Relaxed structures: Al0.8125Ga0.1875As/AlAs on GaAs(110)

Each layer is strained to the substrate's lattice, and an alloy is one quasirandom cell.

A superlattice of the two layers (Al58As64Ga6), relaxed in r2SCAN:
128
Lattice="7.9917 0 0 0 11.302 0 0 0 32.0948" pbc="T T T"
Al 7.99 0.002 1.003
As 1.999 4.236 1.003
As 5.993 4.237 1.005
Al 3.995 5.649 1.001
Al 0.001 5.651 1.001
As 1.999 9.888 1.002
As 5.994 9.886 1.003
Al 3.998 11.301 1.004
As 0 1.413 3.008
As 3.995 1.412 3.005
Al 1.999 2.827 3.008
Al 5.993 2.823 3.008
As 3.997 7.062 3.005
As 7.991 7.063 3.008
Al 1.999 8.478 3.009
Al 5.993 8.478 3.009
Ga 3.997 0.002 5.013
Al 7.99 0.005 5.012
As 1.995 4.237 5.012
As 5.997 4.237 5.01
Al 0.001 5.655 5.015
Ga 3.996 5.651 5.014
As 1.995 9.888 5.014
As 5.996 9.887 5.013
As 0.002 1.412 7.017
As 3.993 1.411 7.02
Al 1.998 2.83 7.017
Ga 5.992 2.826 7.016
As 0 7.065 7.018
As 3.996 7.064 7.02
Al 1.999 8.478 7.017
Al 5.993 8.478 7.017
Al 7.99 0.002 9.024
As 1.999 4.236 9.023
As 5.993 4.237 9.025
Al 3.995 5.649 9.022
Al 0.001 5.651 9.022
As 1.999 9.888 9.022
As 5.994 9.886 9.023
Al 3.998 11.301 9.024
As 0 1.413 11.029
As 3.995 1.412 11.026
Al 1.999 2.827 11.029
Al 5.993 2.823 11.029
As 3.997 7.062 11.026
As 7.991 7.063 11.029
Al 1.999 8.478 11.029
Al 5.993 8.478 11.029
Ga 3.997 0.002 13.033
Al 7.99 0.005 13.033
As 1.995 4.237 13.033
As 5.997 4.237 13.031
Al 0.001 5.655 13.035
Ga 3.996 5.651 13.035
As 1.995 9.888 13.034
As 5.996 9.887 13.034
As 0.002 1.412 15.038
As 3.993 1.411 15.041
Al 1.998 2.83 15.037
Ga 5.992 2.826 15.037
As 0 7.065 15.038
As 3.996 7.064 15.041
Al 1.999 8.478 15.038
Al 5.993 8.478 15.038
Al 0 0.001 17.045
Al 3.996 0.001 17.045
As 1.998 4.237 17.045
As 5.994 4.237 17.045
Al 0 5.652 17.045
Al 3.996 5.652 17.045
As 1.998 9.888 17.045
As 5.994 9.888 17.045
As 0 1.411 19.051
As 3.996 1.411 19.051
Al 1.998 2.827 19.051
Al 5.994 2.827 19.051
As 0 7.062 19.051
As 3.996 7.062 19.051
Al 1.998 8.478 19.051
Al 5.994 8.478 19.051
Al 0 0.001 21.058
Al 3.996 0.001 21.058
As 1.998 4.237 21.058
As 5.994 4.237 21.058
Al 0 5.652 21.058
Al 3.996 5.652 21.058
As 1.998 9.888 21.058
As 5.994 9.888 21.058
As 0 1.411 23.065
As 3.996 1.411 23.065
Al 1.998 2.827 23.065
Al 5.994 2.827 23.065
As 0 7.062 23.065
As 3.996 7.062 23.065
Al 1.998 8.478 23.065
Al 5.994 8.478 23.065
Al 0 0.001 25.071
Al 3.996 0.001 25.071
As 1.998 4.237 25.071
As 5.994 4.237 25.071
Al 0 5.652 25.071
Al 3.996 5.652 25.071
As 1.998 9.888 25.071
As 5.994 9.888 25.071
As 0 1.411 27.078
As 3.996 1.411 27.078
Al 1.998 2.827 27.078
Al 5.994 2.827 27.078
As 0 7.062 27.078
As 3.996 7.062 27.078
Al 1.998 8.478 27.078
Al 5.994 8.478 27.078
Al 0 0.001 29.085
Al 3.996 0.001 29.085
As 1.998 4.237 29.085
As 5.994 4.237 29.085
Al 0 5.652 29.085
Al 3.996 5.652 29.085
As 1.998 9.888 29.085
As 5.994 9.888 29.085
As 0 1.411 31.091
As 3.996 1.411 31.091
Al 1.998 2.827 31.091
Al 5.994 2.827 31.091
As 0 7.062 31.091
As 3.996 7.062 31.091
Al 1.998 8.478 31.091
Al 5.994 8.478 31.091
